Relaxed crystal structures

Ti3BN (Cmcm), relaxed in r2SCAN:
{"group": "Cmcm", "cell": {"a": 3.118, "b": 24.556, "c": 3.03}, "sites": [["Ti", "4c", 0, 0.0499, 0.25], ["Ti", "4c", 0, 0.3735, 0.25], ["Ti", "4c", 0, 0.2147, 0.25], ["B", "4c", 0, 0.4795, 0.25], ["N", "4c", 0, 0.1337, 0.25]]}

Ti3BeN (Cmcm), relaxed in r2SCAN:
{"group": "Cmcm", "cell": {"a": 3.046, "b": 10.249, "c": 8.037}, "sites": [["Ti", "8f", 0, 0.3697, 0.0497], ["Ti", "4c", 0, 0.0538, 0.25], ["Be", "4c", 0, 0.7454, 0.25], ["N", "4a", 0, 0, 0]]}
